Relaxed structures: R-3m SrZrN2(10-14) on Fm-3m PbTe(110)

4 cells of SrZrN2(10-14) on 3 of PbTe(110), with [1-210] along [001]; the film is strained by −2.5% and −3.4% in the plane and +1.8% along its normal. The learned potential PET-MAD placed the film on the substrate, for up to three pairs of terminations. DFT then relaxed up to 6 Å on each side of the interface, with the rest of the substrate held and the rest of the film rigid, and the same atoms of each slab alone.

The interface (80 N, 30 Pb, 40 Sr, 30 Te and 40 Zr atoms), relaxed in r2SCAN+rVV10:
220
Lattice="0 6.5078 0 -13.8051 0 0 0 0 60.48" pbc="T T F"
Te -11.507 6.439 6.971
Te -6.905 6.439 6.971
Te -2.303 6.439 6.971
Pb -11.506 3.416 7.148
Pb -6.904 3.416 7.148
Pb -2.302 3.416 7.148
Pb -9.204 6.506 9.078
Pb -4.602 6.506 9.078
Pb 0 6.506 9.078
Te -9.206 3.228 9.201
Te -4.604 3.228 9.201
Te -0.003 3.228 9.201
Te -11.504 0 11.612
Te -6.902 0 11.612
Te -2.301 0 11.612
Pb -11.504 3.254 11.612
Pb -6.902 3.254 11.612
Pb -2.301 3.254 11.612
Pb -9.203 0 13.913
Pb -4.602 0 13.913
Pb 0 0 13.913
Te -9.203 3.254 13.913
Te -4.602 3.254 13.913
Te 0 3.254 13.913
Te -11.504 0 16.213
Te -6.902 0 16.213
Te -2.301 0 16.213
Pb -11.504 3.254 16.213
Pb -6.902 3.254 16.213
Pb -2.301 3.254 16.213
Pb -9.203 0 18.514
Pb -4.602 0 18.514
Pb 0 0 18.514
Te -9.203 3.254 18.514
Te -4.602 3.254 18.514
Te 0 3.254 18.514
Te -11.504 0 20.815
Te -6.902 0 20.815
Te -2.301 0 20.815
Pb -11.504 3.254 20.815
Pb -6.902 3.254 20.815
Pb -2.301 3.254 20.815
Pb -9.203 0 23.116
Pb -4.602 0 23.116
Pb 0 0 23.116
Te -9.203 3.254 23.116
Te -4.602 3.254 23.116
Te 0 3.254 23.116
Pb -6.811 3.08 25.43
Te -7 6.359 25.373
Pb -11.601 3.211 25.518
Te -11.537 6.468 25.507
Pb -2.294 3.247 25.581
Te -2.262 6.505 25.561
Pb -9.154 6.165 27.373
Te -9.195 3.083 27.572
Te -4.529 2.968 27.686
Pb -13.795 6.313 27.699
Te -0.02 3.313 27.791
Pb -5.124 5.978 28.197
Sr -10.069 1.087 30.481
Sr -3.087 1.105 30.543
Sr -3.064 4.232 30.514
Sr -10.064 4.288 30.524
N -5.157 5.91 30.489
N -12.05 5.92 30.82
N -5.173 2.65 31.031
N -12.039 2.658 30.975
Zr -13.492 1.041 31.127
Zr -6.645 1.081 31.137
Zr -6.641 4.213 31.12
Zr -13.483 4.253 31.076
N -1.254 5.922 31.114
N -8.096 2.649 31.165
N -1.219 2.645 31.191
N -8.137 5.915 31.153
N -13.576 1.008 33.223
N -6.67 1.002 33.216
N -13.584 4.291 33.211
N -6.672 4.3 33.204
Sr -11.586 5.902 33.338
Sr -4.662 5.903 33.324
Sr -11.605 2.654 33.401
Zr -8.272 2.652 33.421
Sr -4.697 2.654 33.422
Zr -1.343 2.659 33.374
Zr -8.255 5.905 33.357
Zr -1.339 5.9 33.359
N -9.679 1.034 33.594
N -2.788 1.02 33.574
N -9.677 4.269 33.59
N -2.785 4.283 33.575
N -8.24 2.647 35.689
N -1.337 2.647 35.689
N -8.24 5.901 35.689
N -1.337 5.901 35.689
Sr -13.196 1.025 35.864
Zr -9.742 1.019 35.862
Sr -6.294 1.025 35.864
Zr -2.84 1.019 35.862
Sr -13.196 4.279 35.864
Zr -9.742 4.273 35.862
Sr -6.294 4.279 35.864
Zr -2.84 4.273 35.862
N -11.25 2.659 36.043
N -4.348 2.659 36.043
N -11.25 5.912 36.043
N -4.348 5.912 36.043
N -9.805 1.02 38.169
N -2.902 1.02 38.169
N -9.805 4.274 38.169
N -2.902 4.274 38.169
Zr -11.308 2.646 38.342
Zr -4.405 2.646 38.342
Sr -7.859 2.652 38.345
Sr -0.957 2.652 38.345
Zr -11.308 5.9 38.342
Sr -7.859 5.905 38.345
Zr -4.405 5.9 38.342
Sr -0.957 5.905 38.345
N -12.816 1.032 38.523
N -5.913 1.032 38.523
N -12.816 4.285 38.523
N -5.913 4.285 38.523
N -11.37 2.647 40.65
N -4.468 2.647 40.65
N -11.37 5.901 40.65
N -4.468 5.901 40.65
Zr -12.873 1.019 40.823
Sr -9.425 1.025 40.825
Zr -5.97 1.019 40.823
Sr -2.522 1.025 40.825
Zr -12.873 4.273 40.823
Sr -9.425 4.279 40.825
Zr -5.97 4.273 40.823
Sr -2.522 4.279 40.825
N -7.479 2.659 41.004
N -0.576 2.659 41.004
N -7.479 5.912 41.004
N -0.576 5.912 41.004
N -12.936 1.02 43.13
N -6.033 1.02 43.13
N -12.936 4.274 43.13
N -6.033 4.274 43.13
Zr -7.536 2.646 43.303
Zr -0.633 2.646 43.303
Sr -10.99 2.652 43.306
Sr -4.087 2.652 43.306
Sr -10.99 5.905 43.306
Zr -7.536 5.9 43.303
Sr -4.087 5.905 43.306
Zr -0.633 5.9 43.303
N -9.044 1.032 43.484
N -2.141 1.032 43.484
N -9.044 4.285 43.484
N -2.141 4.285 43.484
N -7.598 2.647 45.611
N -0.696 2.647 45.611
N -7.598 5.901 45.611
N -0.696 5.901 45.611
Sr -12.555 1.025 45.786
Zr -9.101 1.019 45.784
Sr -5.653 1.025 45.786
Zr -2.199 1.019 45.784
Sr -12.555 4.279 45.786
Zr -9.101 4.273 45.784
Sr -5.653 4.279 45.786
Zr -2.199 4.273 45.784
N -10.609 2.659 45.965
N -3.707 2.659 45.965
N -10.609 5.912 45.965
N -3.707 5.912 45.965
N -9.164 1.02 48.091
N -2.261 1.02 48.091
N -9.164 4.274 48.091
N -2.261 4.274 48.091
Zr -10.666 2.646 48.264
Zr -3.764 2.646 48.264
Sr -7.218 2.652 48.266
Sr -0.315 2.652 48.266
Zr -10.666 5.9 48.264
Sr -7.218 5.905 48.266
Zr -3.764 5.9 48.264
Sr -0.315 5.905 48.266
N -12.175 1.032 48.445
N -5.272 1.032 48.445
N -12.175 4.285 48.445
N -5.272 4.285 48.445
N -10.72 2.651 50.55
N -3.818 2.651 50.55
N -10.72 5.905 50.55
N -3.818 5.905 50.55
Zr -12.158 1.024 50.745
Sr -8.807 1.022 50.722
Zr -5.256 1.024 50.745
Sr -1.904 1.022 50.722
Zr -12.158 4.278 50.745
Sr -8.807 4.276 50.722
Zr -5.256 4.278 50.745
Sr -1.904 4.276 50.722
N -13.732 2.652 50.894
N -6.829 2.652 50.894
N -13.732 5.906 50.894
N -6.829 5.906 50.894
N -12.286 1.022 52.978
N -5.384 1.022 52.978
Zr -6.925 2.65 52.989
Zr -0.022 2.65 52.989
N -12.286 4.276 52.978
N -5.384 4.276 52.978
Zr -6.925 5.904 52.989
Zr -0.022 5.904 52.989
N -8.379 1.021 53.209
N -1.476 1.021 53.209
N -8.379 4.275 53.209
N -1.476 4.275 53.209
Sr -10.371 2.648 53.496
Sr -3.468 2.648 53.496
Sr -10.371 5.902 53.496
Sr -3.468 5.902 53.496

The strained slab of R-3m SrZrN2(10-14) alone (80 N, 40 Sr and 40 Zr atoms), relaxed in r2SCAN+rVV10:
160
Lattice="0 6.5078 0 -13.8051 0 0 0 0 36" pbc="T T F"
Sr -10.081 0.954 6.558
Sr -3.178 0.954 6.561
Sr -10.079 4.208 6.565
Sr -3.177 4.208 6.561
N -12.08 2.581 6.842
N -5.178 2.581 6.842
N -12.08 5.835 6.841
N -5.178 5.835 6.841
Zr -13.529 0.954 7.068
Zr -6.626 0.954 7.068
N -8.174 2.58 7.08
N -1.271 2.58 7.08
Zr -13.529 4.207 7.068
Zr -6.626 4.207 7.068
N -8.174 5.835 7.08
N -1.271 5.835 7.08
N -13.624 0.954 9.161
N -6.722 0.954 9.161
N -13.624 4.208 9.161
N -6.721 4.208 9.161
Sr -11.64 2.58 9.33
Zr -8.294 2.58 9.31
Sr -4.738 2.581 9.33
Zr -1.391 2.581 9.31
Sr -11.64 5.835 9.33
Zr -8.293 5.835 9.309
Sr -4.737 5.835 9.33
Zr -1.391 5.834 9.31
N -9.728 0.954 9.508
N -2.826 0.954 9.507
N -9.728 4.207 9.506
N -2.826 4.208 9.507
N -8.282 2.58 11.626
N -1.379 2.58 11.626
N -8.282 5.834 11.626
N -1.379 5.834 11.626
Sr -13.238 0.957 11.802
Zr -9.784 0.952 11.799
Sr -6.336 0.957 11.802
Zr -2.882 0.952 11.799
Sr -13.238 4.211 11.802
Zr -9.784 4.206 11.799
Sr -6.336 4.211 11.802
Zr -2.882 4.206 11.799
N -11.293 2.591 11.98
N -4.39 2.591 11.98
N -11.293 5.845 11.98
N -4.39 5.845 11.98
N -9.847 0.953 14.107
N -2.945 0.953 14.107
N -9.847 4.207 14.107
N -2.945 4.207 14.107
Zr -11.35 2.579 14.28
Sr -7.901 2.584 14.282
Zr -4.447 2.579 14.28
Sr -0.999 2.584 14.282
Zr -11.35 5.832 14.28
Sr -7.901 5.838 14.282
Zr -4.447 5.832 14.28
Sr -0.999 5.838 14.282
N -12.858 0.964 14.461
N -5.955 0.964 14.461
N -12.858 4.218 14.461
N -5.955 4.218 14.461
N -11.412 2.58 16.587
N -4.51 2.58 16.587
N -11.412 5.834 16.587
N -4.51 5.834 16.587
Zr -12.915 0.952 16.76
Sr -9.467 0.957 16.763
Zr -6.013 0.952 16.76
Sr -2.564 0.957 16.763
Zr -12.915 4.206 16.76
Sr -9.467 4.211 16.763
Zr -6.013 4.206 16.76
Sr -2.564 4.211 16.763
N -7.521 2.591 16.941
N -0.618 2.591 16.941
N -7.521 5.845 16.941
N -0.618 5.845 16.941
N -12.978 0.953 19.068
N -6.075 0.953 19.068
N -12.978 4.207 19.068
N -6.075 4.207 19.068
Sr -11.032 2.584 19.243
Zr -7.578 2.579 19.241
Sr -4.129 2.584 19.243
Zr -0.675 2.579 19.241
Sr -11.032 5.838 19.243
Zr -7.578 5.832 19.241
Sr -4.129 5.838 19.243
Zr -0.675 5.832 19.241
N -9.086 0.964 19.422
N -2.183 0.964 19.422
N -9.086 4.218 19.422
N -2.183 4.218 19.422
N -7.641 2.58 21.548
N -0.738 2.58 21.548
N -7.641 5.834 21.548
N -0.738 5.834 21.548
Sr -12.597 0.957 21.724
Zr -9.143 0.952 21.721
Sr -5.695 0.957 21.724
Zr -2.241 0.952 21.721
Sr -12.597 4.211 21.724
Zr -9.143 4.206 21.721
Sr -5.695 4.211 21.724
Zr -2.241 4.206 21.721
N -10.651 2.591 21.902
N -3.749 2.591 21.902
N -10.651 5.845 21.902
N -3.749 5.845 21.902
N -9.206 0.953 24.029
N -2.303 0.953 24.029
N -9.206 4.207 24.029
N -2.303 4.207 24.029
Zr -10.708 2.579 24.202
Sr -7.26 2.584 24.204
Zr -3.806 2.579 24.202
Sr -0.357 2.584 24.204
Zr -10.708 5.832 24.202
Sr -7.26 5.838 24.204
Zr -3.806 5.832 24.202
Sr -0.357 5.838 24.204
N -12.217 0.964 24.383
N -5.314 0.964 24.383
N -12.217 4.218 24.383
N -5.314 4.218 24.383
N -10.762 2.584 26.488
N -3.86 2.584 26.488
N -10.762 5.838 26.488
N -3.86 5.838 26.488
Zr -12.2 0.957 26.683
Sr -8.849 0.955 26.659
Zr -5.298 0.957 26.683
Sr -1.946 0.955 26.659
Zr -12.2 4.211 26.683
Sr -8.849 4.209 26.659
Zr -5.298 4.211 26.683
Sr -1.946 4.209 26.659
N -13.774 2.585 26.832
N -6.871 2.585 26.832
N -13.774 5.839 26.832
N -6.871 5.839 26.832
N -12.328 0.955 28.916
N -5.426 0.955 28.916
Zr -6.967 2.583 28.926
Zr -0.064 2.583 28.926
N -12.328 4.209 28.916
N -5.426 4.209 28.916
Zr -6.967 5.837 28.926
Zr -0.064 5.837 28.926
N -8.421 0.954 29.147
N -1.518 0.954 29.147
N -8.421 4.208 29.147
N -1.518 4.208 29.147
Sr -10.413 2.581 29.434
Sr -3.51 2.581 29.434
Sr -10.413 5.835 29.434
Sr -3.51 5.835 29.434
